Relaxed structures from a DFT study of Si2Cl6 adsorbed on bare α-quartz SiO2(0001), closed by siloxane bridges

They can include metastable forms and reference structures, such as a clean host or a free molecule. Learned potentials proposed many of the starting structures, and made any amorphous part.

A slab (Cl6H14O77Si37), relaxed in r2SCAN+rVV10 with the first 56 atoms held:
134
Lattice="12.8783 0 0 -6.4392 11.153 0 0 0 29" pbc="T T F"
O 4.898 0.035 5
H 0.004 0.703 5.009
O 0.299 1.628 5
H 8.283 2.296 5.009
O 8.578 3.221 5
H 3.683 3.89 5.009
O 3.978 4.815 5
H -0.916 5.483 5.009
O -0.621 6.408 5
H 7.363 7.076 5.009
O 7.658 8.001 5
H 2.764 8.669 5.009
O 3.058 9.595 5
H -1.836 10.263 5.009
H 6.634 0.006 5.192
H 2.035 1.599 5.192
H 10.314 3.192 5.192
H 5.714 4.786 5.192
H 1.115 6.379 5.192
H -3.485 7.972 5.192
H 4.794 9.565 5.192
O 7.541 0.274 5.441
O 2.942 1.867 5.441
O -1.658 3.46 5.441
O 6.621 5.053 5.441
O 2.022 6.647 5.441
O -2.578 8.24 5.441
O 5.701 9.833 5.441
Si 4.106 0.968 6.098
Si -0.493 2.562 6.098
Si 7.786 4.155 6.098
Si 3.187 5.748 6.098
Si -1.413 7.341 6.098
Si 6.866 8.935 6.098
Si 2.267 10.528 6.098
O 9.677 0.513 6.697
O 5.077 2.107 6.697
O 0.478 3.7 6.697
O 8.757 5.293 6.697
O 4.157 6.887 6.697
O -0.442 8.48 6.697
O -5.042 10.073 6.697
O -0.869 1.538 7.291
O 7.41 3.131 7.291
O 2.81 4.724 7.291
O -1.789 6.317 7.291
O 6.49 7.911 7.291
O 1.891 9.504 7.291
O -2.709 11.097 7.291
Si 10.744 0.739 7.89
Si 6.144 2.333 7.89
Si 1.545 3.926 7.89
Si -3.054 5.519 7.89
Si 5.224 7.113 7.89
Si 0.625 8.706 7.89
Si -3.974 10.299 7.89
O 6.546 0.88 8.453
O 1.944 2.473 8.457
O 10.222 4.066 8.456
O 5.624 5.66 8.457
O 1.028 7.253 8.452
O -3.579 8.844 8.453
O 4.711 10.44 8.454
O 10.149 1.572 9.133
O 5.557 3.168 9.135
O 0.951 4.76 9.132
O -3.646 6.353 9.134
O 4.634 7.948 9.134
O 0.036 9.54 9.135
O -4.561 11.134 9.136
Si 1.862 1.482 9.719
Si 10.137 3.072 9.717
Si 5.545 4.668 9.719
Si 0.941 6.261 9.713
Si -3.661 7.854 9.716
Si 4.624 9.45 9.716
Si 0.024 11.042 9.716
O 5.149 0 10.663
O 7.704 0.245 10.689
O 0.551 1.585 10.67
O 3.106 1.841 10.688
O 8.825 3.178 10.667
O -1.496 3.422 10.686
O 4.233 4.772 10.669
O 6.788 5.026 10.69
O -0.371 6.377 10.66
O 2.184 6.61 10.685
O 7.907 7.957 10.668
O -2.417 8.215 10.682
O 3.31 9.564 10.661
O 5.867 9.802 10.69
Si 7.831 0.317 12.304
Si 0.507 1.433 12.295
Si 3.233 1.913 12.303
Si 8.786 3.025 12.292
Si -1.368 3.504 12.301
Si 4.191 4.619 12.294
Si 6.914 5.099 12.305
Si -0.413 6.215 12.284
Si 2.315 6.688 12.299
Si 7.867 7.807 12.293
Si -2.288 8.288 12.296
Si 3.267 9.401 12.285
Si 5.991 9.878 12.305
Si -1.332 10.996 12.287
O 8.863 1.474 12.708
O 4.265 3.068 12.711
O -0.335 4.663 12.689
O 7.945 6.256 12.711
O 3.351 7.846 12.683
O -1.255 9.444 12.695
O -5.857 11.035 12.71
O -1.76 6.871 12.843
O 3.76 0.495 12.851
O 6.377 0.596 12.934
O -0.838 2.091 12.857
O 1.78 2.191 12.935
O 7.44 3.682 12.855
O 10.056 3.786 12.931
O 2.843 5.274 12.851
O 5.46 5.379 12.936
O 0.861 6.964 12.934
O 6.52 8.462 12.856
O -3.74 8.567 12.931
O 1.919 10.051 12.85
O 4.536 10.157 12.933
Cl 1.273 4.096 15.646
Cl -0.021 8.812 15.676
Cl -1.726 5.464 15.928
Cl 2.977 7.419 15.956
Si 0.136 5.37 16.747
Si 1.107 7.516 16.761
Cl -0.003 4.672 18.652
Cl 1.244 8.194 18.674

A slab (Cl6H14O77Si37), relaxed in r2SCAN+rVV10 with the first 56 atoms held:
134
Lattice="12.8783 0 0 -6.4392 11.153 0 0 0 29" pbc="T T F"
O 4.898 0.035 5
H 0.004 0.703 5.009
O 0.299 1.628 5
H 8.283 2.296 5.009
O 8.578 3.221 5
H 3.683 3.89 5.009
O 3.978 4.815 5
H -0.916 5.483 5.009
O -0.621 6.408 5
H 7.363 7.076 5.009
O 7.658 8.001 5
H 2.764 8.669 5.009
O 3.058 9.595 5
H -1.836 10.263 5.009
H 6.634 0.006 5.192
H 2.035 1.599 5.192
H 10.314 3.192 5.192
H 5.714 4.786 5.192
H 1.115 6.379 5.192
H -3.485 7.972 5.192
H 4.794 9.565 5.192
O 7.541 0.274 5.441
O 2.942 1.867 5.441
O -1.658 3.46 5.441
O 6.621 5.053 5.441
O 2.022 6.647 5.441
O -2.578 8.24 5.441
O 5.701 9.833 5.441
Si 4.106 0.968 6.098
Si -0.493 2.562 6.098
Si 7.786 4.155 6.098
Si 3.187 5.748 6.098
Si -1.413 7.341 6.098
Si 6.866 8.935 6.098
Si 2.267 10.528 6.098
O 9.677 0.513 6.697
O 5.077 2.107 6.697
O 0.478 3.7 6.697
O 8.757 5.293 6.697
O 4.157 6.887 6.697
O -0.442 8.48 6.697
O -5.042 10.073 6.697
O -0.869 1.538 7.291
O 7.41 3.131 7.291
O 2.81 4.724 7.291
O -1.789 6.317 7.291
O 6.49 7.911 7.291
O 1.891 9.504 7.291
O -2.709 11.097 7.291
Si 10.744 0.739 7.89
Si 6.144 2.333 7.89
Si 1.545 3.926 7.89
Si -3.054 5.519 7.89
Si 5.224 7.113 7.89
Si 0.625 8.706 7.89
Si -3.974 10.299 7.89
O 6.547 0.88 8.454
O 1.938 2.471 8.455
O 10.227 4.069 8.459
O 5.628 5.661 8.455
O 1.022 7.253 8.458
O -3.575 8.848 8.46
O 4.707 10.441 8.459
O 10.151 1.575 9.132
O 5.554 3.168 9.134
O 0.957 4.761 9.135
O -3.649 6.354 9.131
O 4.637 7.948 9.135
O 0.036 9.541 9.134
O -4.568 11.133 9.133
Si 1.857 1.48 9.717
Si 10.141 3.074 9.719
Si 5.543 4.669 9.717
Si 0.941 6.261 9.72
Si -3.661 7.853 9.719
Si 4.625 9.448 9.72
Si 0.024 11.042 9.716
O 7.704 0.246 10.688
O 0.548 1.582 10.672
O 3.102 1.841 10.682
O 8.828 3.184 10.668
O -1.494 3.424 10.693
O 4.229 4.783 10.662
O 6.784 5.021 10.691
O -0.371 6.363 10.67
O 2.183 6.62 10.69
O 7.906 7.958 10.671
O -2.417 8.201 10.691
O 3.313 9.551 10.669
O 5.867 9.803 10.693
O -1.29 11.15 10.662
Si 7.831 0.317 12.304
Si 0.509 1.432 12.298
Si 3.232 1.913 12.297
Si 8.785 3.026 12.292
Si -1.369 3.501 12.308
Si 4.186 4.622 12.286
Si 6.91 5.096 12.306
Si -0.414 6.21 12.295
Si 2.312 6.691 12.305
Si 7.865 7.805 12.296
Si -2.289 8.282 12.306
Si 3.269 9.398 12.294
Si 5.992 9.878 12.309
Si -1.334 10.991 12.285
O 8.864 1.474 12.7
O 4.267 3.069 12.691
O -0.338 4.659 12.71
O 7.941 6.253 12.71
O 3.343 7.847 12.711
O -1.256 9.44 12.697
O -5.855 11.034 12.715
O 3.757 0.494 12.84
O 1.918 10.051 12.845
O 6.376 0.589 12.937
O -0.838 2.087 12.861
O 1.781 2.192 12.934
O 7.438 3.679 12.856
O 10.056 3.781 12.937
O 2.839 5.273 12.852
O 5.456 5.376 12.935
O -1.758 6.868 12.861
O 0.857 6.966 12.936
O 6.519 8.461 12.859
O -3.742 8.562 12.938
O 4.537 10.157 12.938
Cl 0.56 8.77 15.64
Cl 5.086 2.12 15.762
Cl -2.825 10.301 15.927
Cl 8.495 0.558 15.964
Si 4.996 0.368 16.791
Si 0.659 10.461 16.762
Cl 4.442 0.751 18.71
Cl 1.21 9.978 18.659

A slab (Cl6H14O77Si37), relaxed in r2SCAN+rVV10 with the first 56 atoms held:
134
Lattice="12.8783 0 0 -6.4392 11.153 0 0 0 29" pbc="T T F"
O 4.898 0.035 5
H 0.004 0.703 5.009
O 0.299 1.628 5
H 8.283 2.296 5.009
O 8.578 3.221 5
H 3.683 3.89 5.009
O 3.978 4.815 5
H -0.916 5.483 5.009
O -0.621 6.408 5
H 7.363 7.076 5.009
O 7.658 8.001 5
H 2.764 8.669 5.009
O 3.058 9.595 5
H -1.836 10.263 5.009
H 6.634 0.006 5.192
H 2.035 1.599 5.192
H 10.314 3.192 5.192
H 5.714 4.786 5.192
H 1.115 6.379 5.192
H -3.485 7.972 5.192
H 4.794 9.565 5.192
O 7.541 0.274 5.441
O 2.942 1.867 5.441
O -1.658 3.46 5.441
O 6.621 5.053 5.441
O 2.022 6.647 5.441
O -2.578 8.24 5.441
O 5.701 9.833 5.441
Si 4.106 0.968 6.098
Si -0.493 2.562 6.098
Si 7.786 4.155 6.098
Si 3.187 5.748 6.098
Si -1.413 7.341 6.098
Si 6.866 8.935 6.098
Si 2.267 10.528 6.098
O 9.677 0.513 6.697
O 5.077 2.107 6.697
O 0.478 3.7 6.697
O 8.757 5.293 6.697
O 4.157 6.887 6.697
O -0.442 8.48 6.697
O -5.042 10.073 6.697
O -0.869 1.538 7.291
O 7.41 3.131 7.291
O 2.81 4.724 7.291
O -1.789 6.317 7.291
O 6.49 7.911 7.291
O 1.891 9.504 7.291
O -2.709 11.097 7.291
Si 10.744 0.739 7.89
Si 6.144 2.333 7.89
Si 1.545 3.926 7.89
Si -3.054 5.519 7.89
Si 5.224 7.113 7.89
Si 0.625 8.706 7.89
Si -3.974 10.299 7.89
O 6.546 0.881 8.457
O 1.948 2.473 8.454
O 10.222 4.066 8.456
O 5.622 5.661 8.459
O 1.027 7.254 8.457
O -3.575 8.845 8.453
O 4.7 10.438 8.455
O 10.156 1.574 9.135
O 5.553 3.167 9.133
O 0.959 4.76 9.136
O -3.643 6.353 9.135
O 4.632 7.947 9.133
O 0.035 9.541 9.134
O -4.562 11.134 9.135
Si 1.864 1.483 9.717
Si 10.141 3.075 9.719
Si 5.54 4.667 9.72
Si 0.947 6.261 9.719
Si -3.656 7.855 9.716
Si 4.618 9.447 9.718
Si 0.023 11.042 9.719
O 5.149 -0.001 10.667
O 7.706 0.24 10.691
O 0.551 1.595 10.664
O 3.106 1.837 10.691
O 8.828 3.178 10.669
O -1.495 3.433 10.689
O 4.228 4.771 10.671
O 6.783 5.019 10.691
O -0.366 6.364 10.666
O 2.189 6.618 10.691
O 7.911 7.961 10.665
O -2.413 8.215 10.684
O 3.309 9.55 10.671
O 5.864 9.805 10.683
Si 7.832 0.316 12.306
Si 0.507 1.435 12.288
Si 3.232 1.91 12.306
Si 8.786 3.024 12.294
Si -1.367 3.505 12.305
Si 4.186 4.619 12.296
Si 6.91 5.096 12.307
Si -0.409 6.21 12.291
Si 2.314 6.692 12.307
Si 7.868 7.804 12.289
Si -2.284 8.283 12.3
Si 3.27 9.399 12.297
Si 5.993 9.879 12.298
Si -1.332 10.993 12.291
O 8.863 1.473 12.709
O 4.263 3.067 12.711
O -0.334 4.66 12.709
O 7.944 6.253 12.702
O 3.346 7.847 12.713
O -1.251 9.44 12.697
O -5.851 11.036 12.693
O -1.76 6.863 12.84
O 6.521 8.462 12.844
O 3.759 0.492 12.855
O 6.377 0.596 12.936
O -0.84 2.087 12.852
O 1.778 2.189 12.936
O 7.44 3.681 12.859
O 10.057 3.782 12.935
O 2.84 5.275 12.857
O 5.457 5.377 12.939
O 0.859 6.972 12.935
O -3.738 8.554 12.938
O 1.922 10.054 12.859
O 4.541 10.159 12.934
Cl -3.117 5.637 15.639
Cl -4.681 10.25 15.726
Cl -1.381 8.447 15.933
Cl 6.506 7.412 16.049
Si -2.861 7.314 16.756
Si -4.866 8.546 16.819
Cl -2.319 6.785 18.644
Cl 7.569 9.037 18.743

A slab (Cl6H14O77Si37), relaxed in r2SCAN+rVV10 with the first 56 atoms held:
134
Lattice="12.8783 0 0 -6.4392 11.153 0 0 0 29" pbc="T T F"
O 4.898 0.035 5
H 0.004 0.703 5.009
O 0.299 1.628 5
H 8.283 2.296 5.009
O 8.578 3.221 5
H 3.683 3.89 5.009
O 3.978 4.815 5
H -0.916 5.483 5.009
O -0.621 6.408 5
H 7.363 7.076 5.009
O 7.658 8.001 5
H 2.764 8.669 5.009
O 3.058 9.595 5
H -1.836 10.263 5.009
H 6.634 0.006 5.192
H 2.035 1.599 5.192
H 10.314 3.192 5.192
H 5.714 4.786 5.192
H 1.115 6.379 5.192
H -3.485 7.972 5.192
H 4.794 9.565 5.192
O 7.541 0.274 5.441
O 2.942 1.867 5.441
O -1.658 3.46 5.441
O 6.621 5.053 5.441
O 2.022 6.647 5.441
O -2.578 8.24 5.441
O 5.701 9.833 5.441
Si 4.106 0.968 6.098
Si -0.493 2.562 6.098
Si 7.786 4.155 6.098
Si 3.187 5.748 6.098
Si -1.413 7.341 6.098
Si 6.866 8.935 6.098
Si 2.267 10.528 6.098
O 9.677 0.513 6.697
O 5.077 2.107 6.697
O 0.478 3.7 6.697
O 8.757 5.293 6.697
O 4.157 6.887 6.697
O -0.442 8.48 6.697
O -5.042 10.073 6.697
O -0.869 1.538 7.291
O 7.41 3.131 7.291
O 2.81 4.724 7.291
O -1.789 6.317 7.291
O 6.49 7.911 7.291
O 1.891 9.504 7.291
O -2.709 11.097 7.291
Si 10.744 0.739 7.89
Si 6.144 2.333 7.89
Si 1.545 3.926 7.89
Si -3.054 5.519 7.89
Si 5.224 7.113 7.89
Si 0.625 8.706 7.89
Si -3.974 10.299 7.89
O 6.545 0.881 8.455
O 1.941 2.474 8.459
O 10.228 4.068 8.459
O 5.625 5.66 8.454
O 1.024 7.255 8.46
O -3.575 8.847 8.458
O 4.706 10.44 8.458
O 10.155 1.575 9.134
O 5.555 3.168 9.135
O 0.957 4.762 9.135
O -3.649 6.352 9.132
O 4.639 7.947 9.136
O 0.034 9.542 9.133
O -4.567 11.133 9.133
Si 1.859 1.48 9.72
Si 10.145 3.075 9.72
Si 5.543 4.669 9.717
Si 0.943 6.262 9.722
Si -3.66 7.852 9.718
Si 4.627 9.448 9.72
Si 0.025 11.042 9.717
O 5.153 0 10.668
O 7.708 0.244 10.686
O 0.549 1.584 10.673
O 3.104 1.831 10.688
O 8.831 3.184 10.667
O -1.491 3.427 10.693
O 4.23 4.781 10.665
O 6.785 5.024 10.688
O -0.368 6.364 10.673
O 2.185 6.619 10.693
O 7.907 7.959 10.669
O -2.415 8.2 10.687
O 3.315 9.55 10.669
O 5.869 9.806 10.691
Si 7.838 0.315 12.301
Si 0.51 1.432 12.298
Si 3.235 1.909 12.303
Si 8.789 3.026 12.291
Si -1.366 3.503 12.308
Si 4.188 4.621 12.289
Si 6.913 5.097 12.303
Si -0.411 6.212 12.298
Si 2.313 6.691 12.309
Si 7.867 7.806 12.294
Si -2.288 8.281 12.302
Si 3.272 9.396 12.294
Si 5.994 9.879 12.307
Si -1.328 10.992 12.291
O 8.869 1.473 12.699
O 4.269 3.068 12.692
O -0.335 4.66 12.712
O 7.944 6.254 12.708
O 3.348 7.845 12.712
O -1.253 9.438 12.693
O -5.852 11.034 12.713
O 1.922 10.05 12.846
O 3.767 0.496 12.856
O 6.385 0.588 12.939
O -0.836 2.088 12.861
O 1.783 2.19 12.937
O 7.441 3.68 12.852
O 10.058 3.783 12.937
O 2.841 5.272 12.855
O 5.459 5.374 12.936
O -1.757 6.869 12.86
O 0.86 6.969 12.941
O 6.52 8.461 12.856
O -3.74 8.564 12.934
O 4.54 10.158 12.937
Cl 5.891 2.613 15.589
Cl 0.298 9.107 15.614
Cl 8.949 0.395 16.005
Cl 3.782 0.194 16.43
Si 0.844 10.673 16.788
Si 5.546 1.098 16.898
Cl 1.261 9.989 18.657
Cl 5.447 1.857 18.782
